Relaxed structures: LiSeAsS

Biaxial strain was applied to LiSeAsS in the (100) plane. Positive strain is tensile. Indices refer to the conventional cell of the ordered crystal (Cm). On the tetragonal axes of the simpler crystal in which S and As aren't told apart, (100) is of the type {110}. The atoms and the rest of the lattice relaxed, so that the only stress is the imposed one.

LiSeAsS (Cm), relaxed in LDA (GPAW):
{"group": "Cm", "cell": {"a": 5.289, "b": 5.262, "c": 5.438, "beta": 92.48}, "sites": [["As", "2a", 0.2269, 0.5, 0.5731], ["Li", "2a", 0.255, 0, 0.9987], ["S", "2a", 0.2606, 0.5, 0.976], ["Se", "2a", 0.2613, 0, 0.4835]]}

LiSeAsS (Cm), relaxed in GAM (VASP):
{"group": "Cm", "cell": {"a": 5.686, "b": 5.523, "c": 5.912, "beta": 95.01}, "sites": [["As", "2a", 0.2057, 0.5, 0.5874], ["Li", "2a", 0.271, 0, 0.0062], ["S", "2a", 0.2436, 0.5, 0.9534], ["Se", "2a", 0.2834, 0, 0.4844]]}

LiSeAsS (Cm), relaxed in SCAN (GPAW):
{"group": "Cm", "cell": {"a": 5.427, "b": 5.352, "c": 5.652, "beta": 93.43}, "sites": [["As", "2a", 0.2211, 0.5, 0.5785], ["Li", "2a", 0.2513, 0, 0.9998], ["S", "2a", 0.2594, 0.5, 0.9659], ["Se", "2a", 0.272, 0, 0.4872]]}

LiSeAsS (Cm), -1% biaxial strain in the (100) plane, relaxed in HSE06 (VASP):
{"group": "Cm", "cell": {"a": 5.432, "b": 5.253, "c": 5.62, "beta": 93.37}, "sites": [["As", "2a", 0.2208, 0.5, 0.5775], ["Li", "2a", 0.2494, 0, 0.0003], ["S", "2a", 0.2593, 0.5, 0.9651], ["Se", "2a", 0.2744, 0, 0.4885]]}

LiSeAsS (Cm), -1% biaxial strain in the (100) plane, relaxed in PBEsol (VASP):
{"group": "Cm", "cell": {"a": 5.362, "b": 5.259, "c": 5.487, "beta": 92.59}, "sites": [["As", "2a", 0.2258, 0.5, 0.5748], ["Li", "2a", 0.2543, 0, 0.9974], ["S", "2a", 0.2604, 0.5, 0.975], ["Se", "2a", 0.2633, 0, 0.4843]]}

LiSeAsS (Cm), -1% biaxial strain in the (100) plane, relaxed in r2SCAN (VASP):
{"group": "Cm", "cell": {"a": 5.471, "b": 5.314, "c": 5.589, "beta": 93.5}, "sites": [["As", "2a", 0.2206, 0.5, 0.5774], ["Li", "2a", 0.2489, 0, 0.0004], ["S", "2a", 0.2606, 0.5, 0.9673], ["Se", "2a", 0.2737, 0, 0.4862]]}

LiSeAsS (Cm), -1% biaxial strain in the (100) plane, relaxed in SCAN (GPAW):
{"group": "Cm", "cell": {"a": 5.449, "b": 5.3, "c": 5.594, "beta": 93.25}, "sites": [["As", "2a", 0.2212, 0.5, 0.5765], ["Li", "2a", 0.2499, 0, 0.0007], ["S", "2a", 0.2604, 0.5, 0.9677], ["Se", "2a", 0.2724, 0, 0.4865]]}

LiSeAsS (Cm), -0.5% biaxial strain in the (100) plane, relaxed in HSE06 (VASP):
{"group": "Cm", "cell": {"a": 5.425, "b": 5.279, "c": 5.649, "beta": 93.49}, "sites": [["As", "2a", 0.2204, 0.5, 0.5782], ["Li", "2a", 0.2502, 0, 0.0004], ["S", "2a", 0.2596, 0.5, 0.9638], ["Se", "2a", 0.2735, 0, 0.489]]}

LiSeAsS (Cm), -0.5% biaxial strain in the (100) plane, relaxed in PBEsol (VASP):
{"group": "Cm", "cell": {"a": 5.354, "b": 5.285, "c": 5.515, "beta": 92.63}, "sites": [["As", "2a", 0.2259, 0.5, 0.5754], ["Li", "2a", 0.2545, 0, 0.9978], ["S", "2a", 0.2601, 0.5, 0.9736], ["Se", "2a", 0.2633, 0, 0.4847]]}

LiSeAsS (Cm), -0.5% biaxial strain in the (100) plane, relaxed in r2SCAN (VASP):
{"group": "Cm", "cell": {"a": 5.458, "b": 5.34, "c": 5.618, "beta": 93.54}, "sites": [["As", "2a", 0.2206, 0.5, 0.5783], ["Li", "2a", 0.2504, 0, 0.0001], ["S", "2a", 0.2596, 0.5, 0.9664], ["Se", "2a", 0.2733, 0, 0.4865]]}

LiSeAsS (Cm), -0.5% biaxial strain in the (100) plane, relaxed in SCAN (GPAW):
{"group": "Cm", "cell": {"a": 5.434, "b": 5.327, "c": 5.623, "beta": 93.29}, "sites": [["As", "2a", 0.2209, 0.5, 0.5773], ["Li", "2a", 0.2526, 0, 0.0006], ["S", "2a", 0.2589, 0.5, 0.9667], ["Se", "2a", 0.2714, 0, 0.4868]]}

LiSeAsS (Cm), +0.5% biaxial strain in the (100) plane, relaxed in HSE06 (VASP):
{"group": "Cm", "cell": {"a": 5.41, "b": 5.333, "c": 5.706, "beta": 93.61}, "sites": [["As", "2a", 0.2203, 0.5, 0.5795], ["Li", "2a", 0.2518, 0, 0.0005], ["S", "2a", 0.2583, 0.5, 0.9616], ["Se", "2a", 0.2734, 0, 0.4898]]}

LiSeAsS (Cm), +0.5% biaxial strain in the (100) plane, relaxed in PBEsol (VASP):
{"group": "Cm", "cell": {"a": 5.34, "b": 5.338, "c": 5.57, "beta": 92.73}, "sites": [["As", "2a", 0.226, 0.5, 0.5766], ["Li", "2a", 0.2549, 0, 0.9984], ["S", "2a", 0.2596, 0.5, 0.9709], ["Se", "2a", 0.2633, 0, 0.4855]]}

LiSeAsS (Cm), +0.5% biaxial strain in the (100) plane, relaxed in r2SCAN (VASP):
{"group": "Cm", "cell": {"a": 5.438, "b": 5.394, "c": 5.674, "beta": 93.64}, "sites": [["As", "2a", 0.2206, 0.5, 0.5795], ["Li", "2a", 0.2515, 0, 0.0006], ["S", "2a", 0.2586, 0.5, 0.9641], ["Se", "2a", 0.2731, 0, 0.4872]]}

LiSeAsS (Cm), +0.5% biaxial strain in the (100) plane, relaxed in SCAN (GPAW):
{"group": "Cm", "cell": {"a": 5.419, "b": 5.38, "c": 5.679, "beta": 93.41}, "sites": [["As", "2a", 0.2208, 0.5, 0.579], ["Li", "2a", 0.2529, 0, 0.0004], ["S", "2a", 0.2588, 0.5, 0.9645], ["Se", "2a", 0.2714, 0, 0.4875]]}

LiSeAsS (Cm), +1% biaxial strain in the (100) plane, relaxed in HSE06 (VASP):
{"group": "Cm", "cell": {"a": 5.407, "b": 5.359, "c": 5.734, "beta": 93.63}, "sites": [["As", "2a", 0.2207, 0.5, 0.5803], ["Li", "2a", 0.2509, 0, 0.0003], ["S", "2a", 0.2584, 0.5, 0.9605], ["Se", "2a", 0.2739, 0, 0.4903]]}

LiSeAsS (Cm), +1% biaxial strain in the (100) plane, relaxed in PBEsol (VASP):
{"group": "Cm", "cell": {"a": 5.334, "b": 5.365, "c": 5.598, "beta": 92.79}, "sites": [["As", "2a", 0.226, 0.5, 0.5772], ["Li", "2a", 0.2551, 0, 0.9987], ["S", "2a", 0.2594, 0.5, 0.9696], ["Se", "2a", 0.2634, 0, 0.4859]]}

LiSeAsS (Cm), +1% biaxial strain in the (100) plane, relaxed in r2SCAN (VASP):
{"group": "Cm", "cell": {"a": 5.43, "b": 5.421, "c": 5.703, "beta": 93.71}, "sites": [["As", "2a", 0.2203, 0.5, 0.5798], ["Li", "2a", 0.2526, 0, 0.002], ["S", "2a", 0.2582, 0.5, 0.9625], ["Se", "2a", 0.2727, 0, 0.4871]]}

LiSeAsS (Cm), +1% biaxial strain in the (100) plane, relaxed in LDA (GPAW):
{"group": "Cm", "cell": {"a": 5.276, "b": 5.315, "c": 5.492, "beta": 92.56}, "sites": [["As", "2a", 0.2271, 0.5, 0.5742], ["Li", "2a", 0.2552, 0, 0.9997], ["S", "2a", 0.26, 0.5, 0.9732], ["Se", "2a", 0.2615, 0, 0.4842]]}

LiSeAsS (Cm), +1% biaxial strain in the (100) plane, relaxed in GAM (VASP):
{"group": "Cm", "cell": {"a": 5.69, "b": 5.571, "c": 5.961, "beta": 96.7}, "sites": [["As", "2a", 0.2151, 0.5, 0.5875], ["Li", "2a", 0.2329, 0, 0.0065], ["S", "2a", 0.265, 0.5, 0.9516], ["Se", "2a", 0.2908, 0, 0.4857]]}

LiSeAsS (Cm), +1% biaxial strain in the (100) plane, relaxed in SCAN (GPAW):
{"group": "Cm", "cell": {"a": 5.408, "b": 5.407, "c": 5.707, "beta": 93.45}, "sites": [["As", "2a", 0.2208, 0.5, 0.5794], ["Li", "2a", 0.2543, 0, 0.0009], ["S", "2a", 0.2578, 0.5, 0.9632], ["Se", "2a", 0.2709, 0, 0.4879]]}

LiSeAsS (Cm), +1% biaxial strain in the (100) plane, other dimensions held, relaxed in HSE06 (VASP):
{"group": "Cm", "cell": {"a": 5.415, "b": 5.359, "c": 5.734, "beta": 93.54}, "sites": [["As", "2a", 0.2207, 0.5, 0.5802], ["Li", "2a", 0.2507, 0, 0.0004], ["S", "2a", 0.2579, 0.5, 0.9604], ["Se", "2a", 0.2745, 0, 0.4904]]}

LiSeAsS (Cm), +1% biaxial strain in the (100) plane, other dimensions held, relaxed in PBEsol (VASP):
{"group": "Cm", "cell": {"a": 5.345, "b": 5.365, "c": 5.598, "beta": 92.7}, "sites": [["As", "2a", 0.226, 0.5, 0.5772], ["Li", "2a", 0.2547, 0, 0.9986], ["S", "2a", 0.259, 0.5, 0.9695], ["Se", "2a", 0.2641, 0, 0.4861]]}

LiSeAsS (Cm), +1% biaxial strain in the (100) plane, other dimensions held, relaxed in r2SCAN (VASP):
{"group": "Cm", "cell": {"a": 5.447, "b": 5.421, "c": 5.703, "beta": 93.63}, "sites": [["As", "2a", 0.2206, 0.5, 0.5804], ["Li", "2a", 0.2509, 0, 0.9999], ["S", "2a", 0.2581, 0.5, 0.9632], ["Se", "2a", 0.2742, 0, 0.4879]]}

LiSeAsS (Cm), +1% biaxial strain in the (100) plane, other dimensions held, relaxed in SCAN (GPAW):
{"group": "Cm", "cell": {"a": 5.425, "b": 5.407, "c": 5.707, "beta": 93.39}, "sites": [["As", "2a", 0.2211, 0.5, 0.5796], ["Li", "2a", 0.2524, 0, 0.0004], ["S", "2a", 0.2579, 0.5, 0.9633], ["Se", "2a", 0.2725, 0, 0.4881]]}
